Relaxed structures: Im-3m Na(110) on Fm-3m Co2FeGa(110)

2 cells of Na(110) on 1 of Co2FeGa(110), with [001] along [1-10]; the film is strained by −4.5% and −4.5% in the plane and +3.5% along its normal. The learned potential PET-MAD placed the film on the substrate, for up to three pairs of terminations. DFT then relaxed up to 6 Å on each side of the interface, with the rest of the substrate held and the rest of the film rigid, and the same atoms of each slab alone.

The interface (Co12Fe6Ga6Na8), relaxed in r2SCAN+rVV10:
32
Lattice="3.9973 0 0 0 5.653 0 0 0 35.84" pbc="T T F"
Ga 1.999 0 7.053
Co 0 1.413 7.053
Fe 1.999 2.827 7.053
Co 0 4.24 7.053
Fe 0 0 9.052
Co 1.999 1.413 9.052
Ga 0 2.827 9.052
Co 1.999 4.24 9.052
Ga 1.999 0 11.051
Co 0 1.413 11.051
Fe 1.999 2.827 11.051
Co 0 4.24 11.051
Ga 0 2.827 13.045
Fe 0 5.652 13.049
Co 1.999 1.416 13.057
Co 1.998 4.236 13.057
Ga 1.999 5.65 15.038
Co 0.002 1.421 15.053
Fe 1.999 2.826 15.076
Co 3.995 4.23 15.057
Fe 0 0.002 16.958
Co 2.011 1.395 17.05
Ga 0.001 2.823 17.113
Co 1.987 4.256 17.065
Na 1.073 1.37 19.682
Na 3.075 4.244 19.695
Na 3.07 1.349 22.779
Na 1.068 4.171 22.814
Na 1.08 1.312 25.848
Na 3.079 4.139 25.848
Na 3.082 1.316 28.825
Na 1.083 4.143 28.825

The strained slab of Im-3m Na(110) alone (Na8), relaxed in r2SCAN+rVV10:
8
Lattice="3.9973 0 0 0 5.653 0 0 0 22.4" pbc="T T F"
Na 1.087 1.315 6.627
Na 3.085 4.141 6.627
Na 3.083 1.314 9.68
Na 1.085 4.14 9.68
Na 1.085 1.307 12.702
Na 3.084 4.133 12.702
Na 3.087 1.311 15.679
Na 1.088 4.137 15.679
